Relaxed crystal structures

CsFe(O2)2 (I41/a), relaxed in r2SCAN+U:
{"group": "I4_1/a", "origin": 1, "cell": {"a": 6.091, "c": 10.606}, "sites": [["Fe", "4a", 0, 0, 0], ["Cs", "4b", 0, 0, 0.5], ["O", "16f", 0.0986, 0.2615, 0.0846]]}

FePO4 (P-42c), relaxed in r2SCAN+U:
{"group": "P-42c", "cell": {"a": 4.427, "c": 8.009}, "sites": [["Fe", "2e", 0, 0, 0], ["P", "2b", 0.5, 0, 0.25], ["O", "8n", 0.293, 0.1912, 0.1366]]}

Cs3Fe3(BO3)4 (P-43m), relaxed in r2SCAN+U:
{"group": "P-43m", "cell": {"a": 7.636}, "sites": [["Cs", "3c", 0, 0.5, 0.5], ["Fe", "3d", 0.5, 0, 0], ["B", "4e", 0.2117, 0.2117, 0.2117], ["O", "12i", 0.1428, 0.1428, 0.3627]]}

CsFePO5 (P-1), relaxed in r2SCAN+U:
{"group": "P-1", "cell": {"a": 5.023, "b": 7.476, "c": 8.15, "alpha": 73.02, "beta": 71.3, "gamma": 70.65}, "sites": [["Cs", "2i", 0.5619, 0.7072, 0.6387], ["Fe", "2i", 0.2026, 0.2498, 0.9761], ["P", "2i", 0.8517, 0.1536, 0.7728], ["O", "2i", 0.5999, 0.2448, 0.9215], ["O", "2i", 1.1408, 0.1578, 0.8032], ["O", "2i", 0.14, 0.0635, 0.1937], ["O", "2i", -0.0161, 0.4673, 0.0987], ["O", "2i", 0.8197, 0.262, 0.5915]]}

Cs2Ga2(O2)(PO4)2 (P-1), relaxed in r2SCAN+U:
{"group": "P-1", "cell": {"a": 4.945, "b": 7.859, "c": 8.101, "alpha": 72.51, "beta": 71.33, "gamma": 71.98}, "sites": [["Cs", "2i", 0.5814, 0.6892, 0.6397], ["Ga", "2i", 0.193, 0.221, 0.9985], ["P", "2i", 0.8366, 0.1645, 0.7776], ["O", "2i", 0.5848, 0.2219, 0.9401], ["O", "2i", 1.1228, 0.1836, 0.8063], ["O", "2i", 0.1271, 0.0438, 0.2066], ["O", "2i", -0.0247, 0.4263, 0.0821], ["O", "2i", 0.7919, 0.2774, 0.6003]]}
